Relaxed crystal structures

K2S5 (P212121), relaxed in r2SCAN+rVV10:
{"group": "P2_12_12_1", "cell": {"a": 6.389, "b": 6.597, "c": 16.882}, "sites": [["K", "4a", 0.0836, 0.2462, 0.1613], ["K", "4a", 0.1146, 0.4158, 0.512], ["S", "4a", 0.0555, 0.7491, 0.159], ["S", "4a", 0.0553, 0.6158, 0.8011], ["S", "4a", 0.0747, 0.3642, 0.8749], ["S", "4a", 0.0869, 0.9172, 0.522], ["S", "4a", 0.2472, 0.8395, 0.8491]]}

Ag2HgF4 (Pbam), relaxed in r2SCAN+rVV10:
{"group": "Pbam", "cell": {"a": 5.912, "b": 9.355, "c": 3.721}, "sites": [["Ag", "4g", 0.0584, 0.3098, 0], ["Hg", "2b", 0, 0, 0.5], ["F", "4g", 0.2327, 0.0387, 0], ["F", "4h", 0.1768, 0.785, 0.5]]}

Ag2HgF4 (P43212), relaxed in r2SCAN+rVV10:
{"group": "P4_32_12", "cell": {"a": 6.427, "c": 9.607}, "sites": [["Ag", "8b", 0.1324, 0.3664, 0.1589], ["Hg", "4a", 0.6503, 0.6503, 0], ["F", "4a", 0.4163, 0.4163, 0], ["F", "4a", 0.8845, 0.8845, 0], ["F", "8b", 0.1111, 0.656, 0.4745]]}

KB5C (Pnma), relaxed in r2SCAN+rVV10:
{"group": "Pnma", "cell": {"a": 5.758, "b": 8.392, "c": 5.765}, "sites": [["K", "4a", 0, 0, 0], ["B", "4c", 0.1436, 0.25, 0.358], ["B", "4c", 0.3391, 0.25, 0.8444], ["B", "4c", 0.3465, 0.25, 0.1479], ["B", "8d", 0.0072, 0.6024, 0.4969], ["C", "4c", 0.1369, 0.25, 0.6464]]}

NaB5C (Pnma), relaxed in r2SCAN+rVV10:
{"group": "Pnma", "cell": {"a": 5.663, "b": 8.271, "c": 5.686}, "sites": [["Na", "4a", 0, 0, 0], ["B", "4c", 0.1393, 0.25, 0.359], ["B", "4c", 0.3299, 0.25, 0.8449], ["B", "4c", 0.3402, 0.25, 0.1501], ["B", "8d", 0.0124, 0.6013, 0.4968], ["C", "4c", 0.1294, 0.25, 0.6482]]}

KBeB3C2 (P212121), relaxed in r2SCAN+rVV10:
{"group": "P2_12_12_1", "cell": {"a": 5.742, "b": 8.636, "c": 5.751}, "sites": [["K", "4a", -0.0079, -0.0004, 0.2506], ["B", "4a", 0.1422, 0.2604, 0.6085], ["B", "4a", 0.3369, 0.2386, 0.0944], ["B", "4a", 0.3446, 0.2346, 0.3986], ["C", "4a", 0.009, 0.6332, 0.7402], ["Be", "4a", 0.0078, 0.9298, 0.7494], ["C", "4a", 0.1367, 0.2645, 0.8976]]}

LiB5C (P212121), relaxed in r2SCAN+rVV10:
{"group": "P2_12_12_1", "cell": {"a": 5.539, "b": 8.241, "c": 5.761}, "sites": [["Li", "4a", -0.0129, 0.0442, 0.3405], ["B", "4a", 0.1352, 0.2514, 0.611], ["B", "4a", 0.3217, 0.249, 0.0949], ["B", "4a", 0.3297, 0.2482, 0.396], ["B", "4a", 0.0179, 0.602, 0.7436], ["B", "4a", 0.0158, 0.9002, 0.7471], ["C", "4a", 0.1255, 0.2494, 0.8959]]}

SbO(AsO4) (P212121), relaxed in r2SCAN+rVV10:
{"group": "P2_12_12_1", "cell": {"a": 8.703, "b": 9.183, "c": 4.905}, "sites": [["Sb", "4a", 0.3465, 0.1045, 0.114], ["As", "4a", 0.4741, 0.79, 0.8958], ["O", "4a", 0.327, 0.9757, 0.4234], ["O", "4a", 0.3805, 0.2459, 0.8135], ["O", "4a", 0.5198, 0.1998, 0.3045], ["O", "4a", 0.5009, 0.9708, 0.947], ["O", "4a", 0.2023, 0.252, 0.2734]]}
